Relaxed structures: P4/mbm Nb3B2(100) on I222 Ag2BaSnS4(001)

5 cells of Nb3B2(100) on 2 of Ag2BaSnS4(001), with [01-1] along [100]; the film is strained by +0.4% and −4.3% in the plane and +1.3% along its normal. The learned potential PET-MAD placed the film on the substrate, for up to three pairs of terminations. DFT then relaxed up to 6 Å on each side of the interface, with the rest of the substrate held and the rest of the film rigid, and the same atoms of each slab alone.

The interface (24 Ag, 40 B, 12 Ba, 60 Nb, 48 S and 12 Sn atoms), relaxed in r2SCAN+rVV10:
196
Lattice="6.8451 0 0 0 14.3004 0 0 0 50.4" pbc="T T F"
Ag 6.836 0.015 7.322
S 4.918 1.414 7.254
S 1.908 5.763 7.253
Ag 6.836 7.165 7.322
S 4.918 8.564 7.254
S 1.908 12.914 7.253
Sn 3.416 0.009 8.499
Sn 3.416 7.159 8.499
Ba 0.001 3.582 8.762
Ba 0.001 10.732 8.762
S 2.076 1.412 9.969
S 4.763 5.752 9.957
S 2.076 8.562 9.969
S 4.763 12.902 9.957
Ag 6.844 0.006 10.279
Ag 6.844 7.156 10.279
Ag 3.42 3.58 11.089
Ag 3.42 10.731 11.089
S 5.463 2.164 11.315
S 1.377 4.994 11.317
S 5.463 9.314 11.315
S 1.377 12.144 11.317
Ba 3.423 0 12.673
Sn 0 3.575 12.673
Ba 3.423 7.15 12.673
Sn 0 10.725 12.673
S 1.39 2.184 14.052
S 5.455 4.966 14.052
S 1.39 9.334 14.052
S 5.455 12.116 14.052
Ag 3.423 3.575 14.197
Ag 3.423 10.725 14.197
Ag 0 0 15.194
Ag 0 7.15 15.194
S 4.813 1.391 15.339
S 2.032 5.759 15.339
S 4.813 8.541 15.339
S 2.032 12.909 15.339
Sn 3.423 0 16.718
Ba 0 3.575 16.718
Sn 3.423 7.15 16.718
Ba 0 10.725 16.718
S 2.032 1.391 18.097
S 4.813 5.759 18.097
S 2.032 8.541 18.097
S 4.813 12.909 18.097
Ag 0 0 18.241
Ag 0 7.15 18.241
Ag 3.423 3.575 19.239
Ag 3.423 10.725 19.239
S 5.455 2.184 19.384
S 1.39 4.966 19.384
S 5.455 9.334 19.384
S 1.39 12.116 19.384
Ba 3.423 0 20.762
Sn 0 3.575 20.762
Ba 3.423 7.15 20.762
Sn 0 10.725 20.762
S 1.39 2.184 22.141
S 5.455 4.966 22.141
S 1.39 9.334 22.141
S 5.455 12.116 22.141
Ag 3.423 3.575 22.286
Ag 3.423 10.725 22.286
Ag 0 0 23.284
Ag 0 7.15 23.284
S 4.813 1.391 23.428
S 2.032 5.759 23.428
S 4.813 8.541 23.428
S 2.032 12.909 23.428
Sn 3.423 0 24.807
Ba 0 3.575 24.807
Sn 3.423 7.15 24.807
Ba 0 10.725 24.807
S 1.984 1.445 26.07
S 4.845 12.884 26.131
S 4.885 5.787 26.165
S 2.014 8.538 26.191
Ag 6.821 0.049 26.314
Ag 0.188 6.899 26.564
S 1.397 12.075 27.315
Ag 3.53 3.599 27.378
Ag 3.399 10.674 27.423
S 5.514 2.187 27.645
S 1.462 4.798 27.697
S 5.451 9.428 27.777
Ba 3.334 0.05 28.453
Ba 3.336 7.005 28.718
Sn 0.098 11.011 29.061
Sn 5.338 2.573 30.022
Ag 1.757 4.197 30.095
S 5.979 5.715 30.136
Ag 4.452 9.956 30.207
S 0.966 8.518 30.315
S 1.107 1.065 30.407
S 3.498 12.359 30.674
Nb 5.754 7.604 31.737
Nb 3.003 1.965 31.794
Nb 4.327 4.823 31.795
Nb 0.259 10.47 31.824
Nb 1.512 13.326 31.783
B 0.849 1.218 32.302
B 2.236 4.049 32.297
B 5.026 9.752 32.343
B 3.659 6.905 32.357
B 6.359 12.589 32.404
Nb 0.105 5.189 32.556
Nb 4.22 13.778 32.641
Nb 1.511 8.067 32.702
Nb 2.87 10.937 32.669
Nb 5.547 2.368 32.766
B 2.071 0.571 33.457
B 3.4 3.476 33.527
B 4.832 6.305 33.535
B 6.183 9.141 33.534
B 0.703 11.995 33.557
Nb 1.102 2.872 33.954
Nb 2.484 5.724 33.951
Nb 3.877 8.565 33.971
Nb 5.239 11.425 33.99
Nb 6.593 14.297 33.97
Nb 3.887 1.415 34.798
Nb 5.256 4.279 34.801
Nb 6.652 7.114 34.8
Nb 1.17 9.977 34.815
Nb 2.532 12.845 34.781
B 6.12 2.037 35.276
B 0.649 4.895 35.253
B 2.032 7.75 35.276
B 3.388 10.605 35.273
B 4.756 13.484 35.265
Nb 1.444 0.903 35.936
Nb 2.808 3.762 35.948
Nb 4.19 6.618 35.954
Nb 5.561 9.473 35.956
Nb 0.082 12.343 35.965
B 4.959 2.641 36.58
B 6.34 5.496 36.577
B 0.86 8.351 36.578
B 2.23 11.216 36.578
B 3.596 14.076 36.568
Nb 5.851 0.392 37.062
Nb 0.375 3.252 37.062
Nb 1.744 6.113 37.062
Nb 3.113 8.973 37.062
Nb 4.482 11.833 37.062
Nb 3.114 1.819 37.955
Nb 4.483 4.68 37.955
Nb 5.852 7.54 37.955
Nb 0.376 10.4 37.955
Nb 1.745 13.26 37.955
B 0.863 1.197 38.416
B 2.232 4.057 38.416
B 3.602 6.917 38.416
B 4.971 9.777 38.416
B 6.34 12.637 38.416
Nb 5.56 2.325 39.059
Nb 0.084 5.185 39.059
Nb 1.453 8.045 39.059
Nb 2.822 10.905 39.059
Nb 4.191 13.765 39.059
B 2.024 0.6 39.722
B 3.393 3.46 39.722
B 4.762 6.321 39.722
B 6.131 9.181 39.722
B 0.655 12.041 39.722
Nb 1.159 2.834 40.183
Nb 2.528 5.694 40.183
Nb 3.897 8.554 40.183
Nb 5.266 11.414 40.183
Nb 6.635 14.274 40.183
Nb 3.883 1.401 41.032
Nb 5.252 4.261 41.032
Nb 6.621 7.121 41.032
Nb 1.145 9.981 41.032
Nb 2.514 12.841 41.032
B 6.201 1.991 41.467
B 0.725 4.851 41.467
B 2.094 7.711 41.467
B 3.463 10.571 41.467
B 4.832 13.431 41.467
Nb 1.468 0.907 42.332
Nb 2.837 3.767 42.332
Nb 4.206 6.627 42.332
Nb 5.575 9.487 42.332
Nb 0.099 12.347 42.332
B 5.042 2.573 42.652
B 6.411 5.433 42.652
B 0.934 8.293 42.652
B 2.304 11.153 42.652
B 3.672 14.013 42.652
Nb 5.704 0.477 43.17
Nb 0.228 3.337 43.17
Nb 1.597 6.197 43.17
Nb 2.966 9.057 43.17
Nb 4.335 11.917 43.17

The strained slab of P4/mbm Nb3B2(100) alone (40 B and 60 Nb atoms), relaxed in r2SCAN+rVV10:
100
Lattice="6.8451 0 0 0 14.3004 0 0 0 25.6" pbc="T T F"
Nb 2.994 1.895 7.123
Nb 4.363 4.755 7.123
Nb 5.732 7.615 7.123
Nb 0.256 10.475 7.123
Nb 1.625 13.335 7.123
B 0.968 1.135 7.64
B 2.337 3.995 7.64
B 3.706 6.855 7.64
B 5.075 9.715 7.64
B 6.444 12.575 7.64
Nb 5.612 2.323 7.956
Nb 0.136 5.183 7.956
Nb 1.505 8.043 7.956
Nb 2.874 10.903 7.956
Nb 4.243 13.763 7.956
B 2.126 0.539 8.832
B 3.495 3.399 8.832
B 4.864 6.259 8.832
B 6.233 9.119 8.832
B 0.757 11.979 8.832
Nb 1.139 2.837 9.253
Nb 2.508 5.697 9.253
Nb 3.877 8.557 9.253
Nb 5.246 11.417 9.253
Nb 6.615 14.277 9.253
Nb 3.926 1.381 10.101
Nb 5.295 4.241 10.101
Nb 6.664 7.102 10.101
Nb 1.188 9.962 10.101
Nb 2.557 12.822 10.101
B 6.144 2.02 10.565
B 0.668 4.88 10.565
B 2.037 7.74 10.565
B 3.406 10.6 10.565
B 4.776 13.46 10.565
Nb 1.465 0.887 11.239
Nb 2.834 3.748 11.239
Nb 4.203 6.608 11.239
Nb 5.572 9.468 11.239
Nb 0.096 12.328 11.239
B 4.985 2.621 11.875
B 6.354 5.481 11.875
B 0.878 8.341 11.875
B 2.247 11.201 11.875
B 3.616 14.061 11.875
Nb 5.869 0.379 12.354
Nb 0.393 3.239 12.354
Nb 1.762 6.099 12.354
Nb 3.131 8.96 12.354
Nb 4.5 11.82 12.354
Nb 3.132 1.806 13.248
Nb 4.501 4.666 13.248
Nb 5.87 7.526 13.248
Nb 0.394 10.386 13.248
Nb 1.763 13.247 13.248
B 0.881 1.184 13.708
B 2.25 4.044 13.708
B 3.619 6.904 13.708
B 4.988 9.764 13.708
B 6.357 12.624 13.708
Nb 5.577 2.312 14.351
Nb 0.101 5.172 14.351
Nb 1.47 8.032 14.351
Nb 2.839 10.892 14.351
Nb 4.208 13.752 14.351
B 2.041 0.587 15.015
B 3.41 3.447 15.015
B 4.779 6.307 15.015
B 6.149 9.167 15.015
B 0.672 12.028 15.015
Nb 1.177 2.82 15.476
Nb 2.546 5.681 15.476
Nb 3.915 8.541 15.476
Nb 5.284 11.401 15.476
Nb 6.653 14.261 15.476
Nb 3.901 1.388 16.325
Nb 5.27 4.248 16.325
Nb 6.639 7.108 16.325
Nb 1.163 9.968 16.325
Nb 2.532 12.828 16.325
B 6.218 1.978 16.76
B 0.742 4.838 16.76
B 2.111 7.698 16.76
B 3.48 10.558 16.76
B 4.849 13.418 16.76
Nb 1.486 0.893 17.624
Nb 2.855 3.753 17.624
Nb 4.224 6.614 17.624
Nb 5.593 9.474 17.624
Nb 0.117 12.334 17.624
B 5.059 2.56 17.945
B 6.428 5.42 17.945
B 0.952 8.28 17.945
B 2.321 11.14 17.945
B 3.69 14 17.945
Nb 5.722 0.464 18.462
Nb 0.245 3.324 18.462
Nb 1.615 6.184 18.462
Nb 2.984 9.044 18.462
Nb 4.353 11.904 18.462

The interface (24 Ag, 40 B, 12 Ba, 60 Nb, 48 S and 12 Sn atoms), relaxed in r2SCAN+rVV10:
196
Lattice="6.8451 0 0 0 14.3004 0 0 0 50.4" pbc="T T F"
S 4.918 1.414 6.916
S 1.908 5.763 6.915
S 4.918 8.564 6.916
S 1.908 12.914 6.915
Ag 6.836 0.015 6.985
Ag 6.836 7.165 6.985
Sn 3.416 0.009 8.162
Sn 3.416 7.159 8.162
Ba 0.001 3.582 8.425
Ba 0.001 10.732 8.425
S 2.076 1.412 9.631
S 4.763 5.752 9.619
S 2.076 8.562 9.631
S 4.763 12.902 9.619
Ag 6.844 0.006 9.941
Ag 6.844 7.156 9.941
Ag 3.42 3.58 10.752
Ag 3.42 10.731 10.752
S 5.463 2.164 10.977
S 1.377 4.994 10.98
S 5.463 9.314 10.977
S 1.377 12.144 10.98
Ba 3.423 0 12.336
Sn 0 3.575 12.336
Ba 3.423 7.15 12.336
Sn 0 10.725 12.336
S 1.39 2.184 13.714
S 5.455 4.966 13.714
S 1.39 9.334 13.714
S 5.455 12.116 13.714
Ag 3.423 3.575 13.859
Ag 3.423 10.725 13.859
Ag 0 0 14.857
Ag 0 7.15 14.857
S 4.813 1.391 15.001
S 2.032 5.759 15.001
S 4.813 8.541 15.001
S 2.032 12.909 15.001
Sn 3.423 0 16.38
Ba 0 3.575 16.38
Sn 3.423 7.15 16.38
Ba 0 10.725 16.38
S 2.032 1.391 17.759
S 4.813 5.759 17.759
S 2.032 8.541 17.759
S 4.813 12.909 17.759
Ag 0 0 17.904
Ag 0 7.15 17.904
Ag 3.423 3.575 18.901
Ag 3.423 10.725 18.901
S 5.455 2.184 19.046
S 1.39 4.966 19.046
S 5.455 9.334 19.046
S 1.39 12.116 19.046
Ba 3.423 0 20.425
Sn 0 3.575 20.425
Ba 3.423 7.15 20.425
Sn 0 10.725 20.425
S 1.39 2.184 21.804
S 5.455 4.966 21.804
S 1.39 9.334 21.804
S 5.455 12.116 21.804
Ag 3.423 3.575 21.948
Ag 3.423 10.725 21.948
Ag 0 0 22.946
Ag 0 7.15 22.946
S 4.813 1.391 23.091
S 2.032 5.759 23.091
S 4.813 8.541 23.091
S 2.032 12.909 23.091
Sn 3.423 0 24.47
Ba 0 3.575 24.47
Sn 3.423 7.15 24.47
Ba 0 10.725 24.47
S 2.029 1.483 25.708
S 4.881 12.828 25.691
S 1.998 8.543 25.875
S 4.849 5.885 25.963
Ag 0.008 7.192 25.96
Ag 6.836 0.104 26.284
S 1.219 12.085 27.126
Ag 3.44 11.032 27.26
S 5.705 2.234 27.409
Ba 3.53 0.08 27.967
S 1.695 4.363 28.41
Ba 3.434 7.397 28.507
S 5.2 10.047 28.626
Ag 3.874 3.226 29.033
Sn 0.37 11.473 29.381
Sn 6.815 2.865 29.616
S 5.39 5.618 29.887
S 1.466 0.779 30.029
Ag 3.378 10.822 30.233
S 1.193 7.86 30.525
Ag 2.351 4.877 30.746
S 4.188 13.63 30.741
Nb 1.82 13.017 31.463
Nb 3.323 1.512 31.634
Nb 5.076 3.969 31.767
Nb 6.253 6.81 31.796
Nb 1.015 9.869 31.816
B 3.074 5.011 32.788
B 4.422 7.956 32.785
B 5.787 10.829 32.798
B 1.643 2.237 32.917
Nb 2.16 7.382 32.917
B 0.257 13.692 32.902
Nb 4.862 13.059 32.969
Nb 6.194 1.634 33.076
Nb 0.728 4.504 33.103
Nb 3.492 10.261 33.055
Nb 2.155 0.184 33.94
Nb 6.25 8.798 33.95
Nb 3.53 3.029 34.034
Nb 4.877 5.909 33.976
Nb 0.796 11.659 33.953
B 0.288 6.55 34.314
B 1.668 9.409 34.325
B 4.403 0.809 34.393
B 5.754 3.677 34.379
B 3.061 12.26 34.414
Nb 1.016 2.577 35.106
Nb 2.388 5.428 35.057
Nb 3.769 8.3 35.069
Nb 5.144 11.15 35.087
Nb 6.502 14.028 35.099
B 3.204 1.419 35.739
B 4.576 4.289 35.735
B 5.942 7.169 35.717
B 0.476 10.023 35.709
B 1.846 12.874 35.725
Nb 5.454 2.054 36.209
Nb 6.822 4.928 36.195
Nb 1.351 7.78 36.159
Nb 2.719 10.632 36.194
Nb 4.088 13.491 36.2
Nb 1.351 0.625 37.082
Nb 2.717 3.489 37.086
Nb 4.089 6.35 37.07
Nb 5.462 9.21 37.073
Nb 6.828 12.07 37.075
B 5.941 0.002 37.554
B 0.465 2.862 37.554
B 1.834 5.722 37.554
B 3.203 8.582 37.554
B 4.572 11.442 37.554
Nb 3.784 1.14 38.213
Nb 5.153 4 38.213
Nb 6.522 6.86 38.213
Nb 1.046 9.72 38.213
Nb 2.415 12.58 38.213
B 1.629 2.271 38.838
B 2.998 5.131 38.838
B 4.367 7.991 38.838
B 5.736 10.851 38.838
B 0.26 13.711 38.838
Nb 6.207 1.656 39.337
Nb 0.731 4.516 39.337
Nb 2.1 7.376 39.337
Nb 3.469 10.236 39.337
Nb 4.838 13.096 39.337
Nb 2.123 0.215 40.19
Nb 3.492 3.075 40.19
Nb 4.861 5.935 40.19
Nb 6.23 8.795 40.19
Nb 0.754 11.655 40.19
B 4.359 0.846 40.71
B 5.728 3.706 40.71
B 0.252 6.566 40.71
B 1.621 9.426 40.71
B 2.99 12.286 40.71
Nb 1.037 2.576 41.292
Nb 2.406 5.436 41.292
Nb 3.776 8.296 41.292
Nb 5.144 11.156 41.292
Nb 6.513 14.016 41.292
B 3.169 1.459 41.948
B 4.538 4.319 41.948
B 5.907 7.179 41.948
B 0.43 10.04 41.948
B 1.8 12.9 41.948
Nb 5.406 2.078 42.514
Nb 6.775 4.938 42.514
Nb 1.299 7.798 42.514
Nb 2.668 10.658 42.514
Nb 4.037 13.518 42.514
Nb 1.295 0.688 43.285
Nb 2.664 3.548 43.285
Nb 4.033 6.408 43.285
Nb 5.402 9.268 43.285
Nb 6.771 12.128 43.285
B 0.528 2.856 43.514
B 1.897 5.716 43.514
B 3.266 8.576 43.514
B 4.635 11.436 43.514
B 6.004 14.296 43.514

The strained slab of P4/mbm Nb3B2(100) alone (40 B and 60 Nb atoms), relaxed in r2SCAN+rVV10:
100
Lattice="6.8451 0 0 0 14.3004 0 0 0 25.6" pbc="T T F"
Nb 3.601 1.165 7.005
Nb 4.982 4.014 7.009
Nb 6.347 6.889 7.006
Nb 0.866 9.734 7.006
Nb 2.247 12.601 7.009
B 1.689 2.228 7.839
B 3.062 5.088 7.837
B 4.428 7.947 7.838
B 5.798 10.808 7.838
B 0.323 13.668 7.837
Nb 6.259 1.657 8.083
Nb 0.783 4.518 8.083
Nb 2.152 7.377 8.084
Nb 3.52 10.238 8.083
Nb 4.891 13.099 8.083
Nb 2.159 0.193 9.025
Nb 3.529 3.054 9.023
Nb 4.898 5.913 9.023
Nb 6.266 8.773 9.025
Nb 0.791 11.634 9.023
B 4.407 0.832 9.395
B 5.777 3.691 9.395
B 0.301 6.552 9.395
B 1.669 9.411 9.395
B 3.039 12.272 9.395
Nb 1.039 2.592 10.125
Nb 2.408 5.452 10.125
Nb 3.777 8.312 10.125
Nb 5.146 11.172 10.125
Nb 6.515 14.032 10.125
B 3.218 1.434 10.793
B 4.587 4.294 10.792
B 5.956 7.153 10.793
B 0.48 10.014 10.793
B 1.849 12.874 10.792
Nb 5.464 2.058 11.232
Nb 6.833 4.918 11.232
Nb 1.357 7.778 11.232
Nb 2.726 10.638 11.232
Nb 4.095 13.499 11.232
Nb 1.363 0.633 12.125
Nb 2.732 3.493 12.125
Nb 4.101 6.353 12.125
Nb 5.47 9.213 12.125
Nb 6.839 12.073 12.125
B 5.952 0.003 12.602
B 0.476 2.863 12.602
B 1.845 5.724 12.602
B 3.215 8.584 12.602
B 4.583 11.444 12.602
Nb 3.795 1.141 13.261
Nb 5.164 4.001 13.261
Nb 6.533 6.861 13.261
Nb 1.057 9.721 13.261
Nb 2.426 12.581 13.261
B 1.641 2.273 13.886
B 3.01 5.133 13.886
B 4.379 7.993 13.886
B 5.748 10.853 13.886
B 0.272 13.713 13.886
Nb 6.219 1.657 14.385
Nb 0.743 4.517 14.385
Nb 2.112 7.377 14.385
Nb 3.481 10.237 14.385
Nb 4.85 13.097 14.385
Nb 2.135 0.216 15.238
Nb 3.504 3.076 15.238
Nb 4.873 5.937 15.238
Nb 6.242 8.797 15.238
Nb 0.766 11.657 15.238
B 4.37 0.847 15.758
B 5.739 3.707 15.758
B 0.263 6.567 15.758
B 1.632 9.427 15.758
B 3.001 12.287 15.758
Nb 1.049 2.577 16.34
Nb 2.418 5.438 16.34
Nb 3.787 8.298 16.34
Nb 5.156 11.158 16.34
Nb 6.525 14.018 16.34
B 3.18 1.461 16.996
B 4.549 4.321 16.996
B 5.918 7.181 16.996
B 0.442 10.041 16.996
B 1.811 12.901 16.996
Nb 5.418 2.079 17.562
Nb 6.787 4.939 17.562
Nb 1.31 7.799 17.562
Nb 2.679 10.659 17.562
Nb 4.048 13.519 17.562
Nb 1.307 0.69 18.333
Nb 2.676 3.55 18.333
Nb 4.045 6.41 18.333
Nb 5.414 9.27 18.333
Nb 6.783 12.13 18.333
B 0.539 2.857 18.562
B 1.909 5.717 18.562
B 3.277 8.577 18.562
B 4.646 11.437 18.562
B 6.016 14.297 18.562

The interface (24 Ag, 40 B, 12 Ba, 60 Nb, 48 S and 12 Sn atoms), relaxed in r2SCAN+rVV10:
196
Lattice="6.8451 0 0 0 14.3004 0 0 0 50.4" pbc="T T F"
S 4.918 1.414 7.191
S 1.908 5.763 7.19
S 4.918 8.564 7.191
S 1.908 12.914 7.19
Ag 6.836 0.015 7.26
Ag 6.836 7.165 7.26
Sn 3.416 0.009 8.437
Sn 3.416 7.159 8.437
Ba 0.001 3.582 8.7
Ba 0.001 10.732 8.7
S 2.076 1.412 9.906
S 4.763 5.752 9.894
S 2.076 8.562 9.906
S 4.763 12.902 9.894
Ag 6.844 0.006 10.216
Ag 6.844 7.156 10.216
Ag 3.42 3.58 11.027
Ag 3.42 10.731 11.027
S 5.463 2.164 11.252
S 1.377 4.994 11.255
S 5.463 9.314 11.252
S 1.377 12.144 11.255
Ba 3.423 0 12.611
Sn 0 3.575 12.611
Ba 3.423 7.15 12.611
Sn 0 10.725 12.611
S 1.39 2.184 13.989
S 5.455 4.966 13.989
S 1.39 9.334 13.989
S 5.455 12.116 13.989
Ag 3.423 3.575 14.134
Ag 3.423 10.725 14.134
Ag 0 0 15.132
Ag 0 7.15 15.132
S 4.813 1.391 15.276
S 2.032 5.759 15.276
S 4.813 8.541 15.276
S 2.032 12.909 15.276
Sn 3.423 0 16.655
Ba 0 3.575 16.655
Sn 3.423 7.15 16.655
Ba 0 10.725 16.655
S 2.032 1.391 18.034
S 4.813 5.759 18.034
S 2.032 8.541 18.034
S 4.813 12.909 18.034
Ag 0 0 18.179
Ag 0 7.15 18.179
Ag 3.423 3.575 19.176
Ag 3.423 10.725 19.176
S 5.455 2.184 19.321
S 1.39 4.966 19.321
S 5.455 9.334 19.321
S 1.39 12.116 19.321
Ba 3.423 0 20.7
Sn 0 3.575 20.7
Ba 3.423 7.15 20.7
Sn 0 10.725 20.7
S 1.39 2.184 22.079
S 5.455 4.966 22.079
S 1.39 9.334 22.079
S 5.455 12.116 22.079
Ag 3.423 3.575 22.223
Ag 3.423 10.725 22.223
Ag 0 0 23.221
Ag 0 7.15 23.221
S 4.813 1.391 23.366
S 2.032 5.759 23.366
S 4.813 8.541 23.366
S 2.032 12.909 23.366
Sn 3.423 0 24.745
Ba 0 3.575 24.745
Sn 3.423 7.15 24.745
Ba 0 10.725 24.745
S 1.975 1.421 26.03
S 4.808 12.846 26.04
S 4.919 5.786 26.059
S 2.069 8.541 26.156
Ag 0.077 7.141 26.359
Ag 0.018 14.205 26.434
Ag 3.333 10.71 26.991
S 5.546 2.215 27.507
Ag 3.469 3.47 27.548
S 1.452 4.804 27.518
S 1.239 11.973 27.53
S 5.472 9.617 27.878
Ba 3.164 14.142 28.365
Ba 3.695 7.021 28.669
Sn 6.697 3.708 29.124
Sn 0.208 10.892 29.63
Ag 4.09 10.87 29.606
S 1.667 8.826 29.893
S 5.559 14.082 30.1
Ag 3.996 3.967 30.37
S 2.147 1.482 30.647
S 5.87 6.719 30.889
B 0.731 2.245 31.549
B 2.153 5.008 31.608
B 4.924 10.713 31.675
B 6.366 13.537 31.655
Nb 6.724 4.456 31.834
B 3.512 7.886 31.779
Nb 5.404 1.508 31.925
Nb 1.302 7.213 31.862
Nb 2.701 10.036 31.894
Nb 4.103 12.893 31.891
Nb 0.067 11.464 32.649
Nb 1.447 0.05 32.747
Nb 2.798 2.887 32.73
Nb 4.154 5.795 32.659
Nb 5.508 8.622 32.715
B 2.291 12.098 33.248
B 3.679 0.649 33.308
B 5.028 3.526 33.276
B 0.912 9.237 33.268
B 6.422 6.376 33.415
Nb 0.303 2.421 33.878
Nb 1.667 5.275 33.9
Nb 4.397 11 33.923
Nb 5.782 13.852 33.884
Nb 3.025 8.136 33.963
B 2.463 1.291 34.513
B 3.837 4.162 34.498
B 5.194 7.011 34.53
B 6.554 9.87 34.487
B 1.085 12.727 34.491
Nb 4.7 1.919 35.024
Nb 6.068 4.767 35.023
Nb 0.588 7.636 35.038
Nb 1.944 10.498 35.013
Nb 3.322 13.348 35.019
Nb 0.618 0.464 35.889
Nb 1.984 3.331 35.884
Nb 3.358 6.187 35.892
Nb 4.729 9.049 35.899
Nb 6.095 11.908 35.886
B 6.568 2.711 36.369
B 1.09 5.571 36.375
B 2.457 8.438 36.384
B 3.825 11.296 36.375
B 5.2 14.153 36.372
Nb 3.032 0.988 37.037
Nb 4.401 3.848 37.037
Nb 5.77 6.708 37.037
Nb 0.294 9.569 37.037
Nb 1.663 12.429 37.037
B 0.875 2.125 37.694
B 2.244 4.985 37.694
B 3.613 7.845 37.694
B 4.982 10.705 37.694
B 6.351 13.565 37.694
Nb 5.471 1.494 38.138
Nb 6.84 4.354 38.138
Nb 1.364 7.215 38.138
Nb 2.733 10.075 38.138
Nb 4.102 12.935 38.138
Nb 1.363 0.067 39.041
Nb 2.732 2.927 39.041
Nb 4.101 5.787 39.041
Nb 5.471 8.648 39.041
Nb 6.84 11.508 39.041
B 3.604 0.698 39.473
B 4.973 3.558 39.473
B 6.342 6.418 39.473
B 0.866 9.278 39.473
B 2.235 12.138 39.473
Nb 0.301 2.416 40.162
Nb 1.67 5.276 40.162
Nb 3.039 8.136 40.162
Nb 4.408 10.996 40.162
Nb 5.777 13.856 40.162
B 2.407 1.304 40.859
B 3.776 4.165 40.859
B 5.145 7.025 40.859
B 6.514 9.885 40.859
B 1.038 12.745 40.859
Nb 4.651 1.939 41.24
Nb 6.02 4.799 41.24
Nb 0.543 7.659 41.24
Nb 1.913 10.519 41.24
Nb 3.281 13.379 41.24
Nb 0.548 0.499 42.158
Nb 1.917 3.359 42.158
Nb 3.286 6.219 42.158
Nb 4.655 9.079 42.158
Nb 6.024 11.939 42.158
B 6.479 2.775 42.412
B 1.003 5.635 42.412
B 2.372 8.495 42.412
B 3.741 11.355 42.412
B 5.11 14.215 42.412
Nb 3.191 0.93 43.253
Nb 4.56 3.79 43.253
Nb 5.929 6.65 43.253
Nb 0.453 9.51 43.253
Nb 1.822 12.37 43.253

The strained slab of P4/mbm Nb3B2(100) alone (40 B and 60 Nb atoms), relaxed in r2SCAN+rVV10:
100
Lattice="6.8451 0 0 0 14.3004 0 0 0 25.6" pbc="T T F"
B 0.871 2.129 7.003
B 2.24 4.989 7.003
B 3.609 7.85 7.003
B 4.978 10.71 7.003
B 6.347 13.57 7.003
Nb 5.577 1.431 7.234
Nb 0.101 4.291 7.234
Nb 1.47 7.151 7.234
Nb 2.839 10.011 7.234
Nb 4.208 12.871 7.234
Nb 1.445 0.049 8
Nb 2.814 2.909 8
Nb 4.183 5.769 8
Nb 5.552 8.629 8
Nb 0.076 11.489 8
B 3.708 0.65 8.546
B 5.077 3.51 8.546
B 6.446 6.37 8.546
B 0.97 9.231 8.546
B 2.339 12.091 8.546
Nb 0.327 2.405 9.242
Nb 1.696 5.265 9.242
Nb 3.064 8.126 9.242
Nb 4.434 10.985 9.242
Nb 5.803 13.846 9.242
B 2.489 1.28 9.791
B 3.858 4.14 9.791
B 5.227 7 9.791
B 6.596 9.86 9.792
B 1.12 12.72 9.792
Nb 4.711 1.917 10.323
Nb 6.08 4.777 10.323
Nb 0.604 7.638 10.323
Nb 1.973 10.498 10.323
Nb 3.342 13.358 10.323
Nb 0.652 0.463 11.198
Nb 2.021 3.323 11.198
Nb 3.39 6.183 11.198
Nb 4.759 9.043 11.198
Nb 6.128 11.904 11.198
B 6.589 2.715 11.684
B 1.113 5.575 11.684
B 2.482 8.435 11.684
B 3.851 11.296 11.684
B 5.22 14.156 11.684
Nb 3.061 0.984 12.345
Nb 4.43 3.844 12.345
Nb 5.799 6.704 12.345
Nb 0.323 9.564 12.345
Nb 1.692 12.424 12.345
B 0.903 2.121 13.002
B 2.272 4.981 13.002
B 3.641 7.841 13.002
B 5.01 10.701 13.002
B 6.379 13.561 13.002
Nb 5.5 1.49 13.446
Nb 0.024 4.35 13.446
Nb 1.393 7.21 13.446
Nb 2.762 10.07 13.446
Nb 4.131 12.93 13.446
Nb 1.392 0.063 14.348
Nb 2.761 2.923 14.348
Nb 4.13 5.783 14.348
Nb 5.499 8.643 14.348
Nb 0.023 11.503 14.348
B 3.633 0.693 14.781
B 5.002 3.554 14.781
B 6.371 6.414 14.781
B 0.895 9.274 14.781
B 2.264 12.134 14.781
Nb 0.33 2.411 15.47
Nb 1.699 5.271 15.47
Nb 3.068 8.132 15.47
Nb 4.437 10.992 15.47
Nb 5.806 13.852 15.47
B 2.435 1.3 16.167
B 3.804 4.16 16.167
B 5.173 7.02 16.167
B 6.543 9.88 16.167
B 1.066 12.74 16.167
Nb 4.679 1.935 16.548
Nb 6.048 4.795 16.548
Nb 0.572 7.655 16.548
Nb 1.941 10.515 16.548
Nb 3.31 13.375 16.548
Nb 0.577 0.495 17.466
Nb 1.946 3.355 17.466
Nb 3.315 6.215 17.466
Nb 4.684 9.075 17.466
Nb 6.053 11.935 17.466
B 6.508 2.771 17.719
B 1.032 5.631 17.719
B 2.401 8.491 17.719
B 3.77 11.351 17.719
B 5.139 14.211 17.719
Nb 3.22 0.925 18.56
Nb 4.588 3.785 18.56
Nb 5.957 6.646 18.56
Nb 0.481 9.506 18.56
Nb 1.85 12.366 18.56
